Relaxed crystal structures

Ba2CaAl2O6 (R-3m), relaxed in r2SCAN:
{"group": "R-3m", "cell": {"a": 11.296, "c": 14.044}, "sites": [["Ba", "9d", 0.5, 0, 0.5], ["Ba", "9e", 0.5, 0, 0], ["Ca", "3a", 0, 0, 0], ["Ca", "6c", 0, 0, 0.2351], ["Al", "18h", 0.1513, 0.8487, 0.5632], ["O", "18g", 0.2567, 0, 0.5], ["O", "18h", 0.0917, 0.9083, 0.1168], ["O", "18h", 0.1057, 0.8943, 0.6717]]}

Ba2YbAl2O6 (R-3m), relaxed in r2SCAN:
{"group": "R-3m", "cell": {"a": 11.298, "c": 14.039}, "sites": [["Ba", "9d", 0.5, 0, 0.5], ["Ba", "9e", 0.5, 0, 0], ["Yb", "3a", 0, 0, 0], ["Yb", "6c", 0, 0, 0.2407], ["Al", "18h", 0.1512, 0.8488, 0.5636], ["O", "18g", 0.2569, 0, 0.5], ["O", "18h", 0.0914, 0.9086, 0.1158], ["O", "18h", 0.1043, 0.8957, 0.6713]]}

Ba6SrYb2Al6O18 (R-3m), relaxed in r2SCAN:
{"group": "R-3m", "cell": {"a": 11.356, "c": 14.136}, "sites": [["Ba", "9d", 0.5, 0, 0.5], ["Ba", "9e", 0.5, 0, 0], ["Sr", "3a", 0, 0, 0], ["Yb", "6c", 0, 0, 0.2426], ["Al", "18h", 0.151, 0.849, 0.5615], ["O", "18g", 0.2557, 0, 0.5], ["O", "18h", 0.0928, 0.9072, 0.1242], ["O", "18h", 0.1065, 0.8935, 0.6704]]}

Ba6SrCa2Al6O18 (R-3m), relaxed in r2SCAN:
{"group": "R-3m", "cell": {"a": 11.354, "c": 14.149}, "sites": [["Ba", "9d", 0.5, 0, 0.5], ["Ba", "9e", 0.5, 0, 0], ["Sr", "3a", 0, 0, 0], ["Ca", "6c", 0, 0, 0.239], ["Al", "18h", 0.151, 0.849, 0.5615], ["O", "18g", 0.2557, 0, 0.5], ["O", "18h", 0.0928, 0.9072, 0.124], ["O", "18h", 0.1074, 0.8926, 0.6708]]}

Ba6SrYb2Al6O18 (Pnnm), relaxed in r2SCAN:
{"group": "Pnnm", "cell": {"a": 11.425, "b": 8.093, "c": 11.362}, "sites": [["Sr", "2d", 0.5, 0, 0], ["Ba", "2b", 0, 0, 0.5], ["Ba", "2c", 0, 0.5, 0], ["Ba", "8h", 0.2524, 0.0129, 0.2413], ["Yb", "4g", 0.2555, 0.2519, 0], ["Al", "4g", 0.2132, 0.7524, 0], ["Al", "8h", 0.9858, 0.2127, 0.2268], ["O", "4g", 0.2858, 0.9434, 0], ["O", "4g", 0.2742, 0.5476, 0], ["O", "8h", 0.1181, 0.2841, 0.1624], ["O", "8h", 0.9224, 0.2824, 0.3612], ["O", "4e", 0, 0, 0.2527], ["O", "8h", 0.1276, 0.7417, 0.1279]]}

Ba7Sr2Al6O18 (Pnnm), relaxed in r2SCAN:
{"group": "Pnnm", "cell": {"a": 11.669, "b": 8.182, "c": 11.503}, "sites": [["Ba", "2d", 0.5, 0, 0], ["Ba", "2b", 0, 0, 0.5], ["Ba", "2c", 0, 0.5, 0], ["Ba", "8h", 0.2494, 0.0177, 0.2461], ["Sr", "4g", 0.2501, 0.2507, 0], ["Al", "4g", 0.2098, 0.7557, 0], ["Al", "8h", 0.9827, 0.212, 0.2266], ["O", "4g", 0.2777, 0.9457, 0], ["O", "4g", 0.2794, 0.5613, 0], ["O", "8h", 0.1127, 0.2942, 0.1733], ["O", "8h", 0.9148, 0.2714, 0.358], ["O", "4e", 0, 0, 0.2478], ["O", "8h", 0.1254, 0.7393, 0.1259]]}
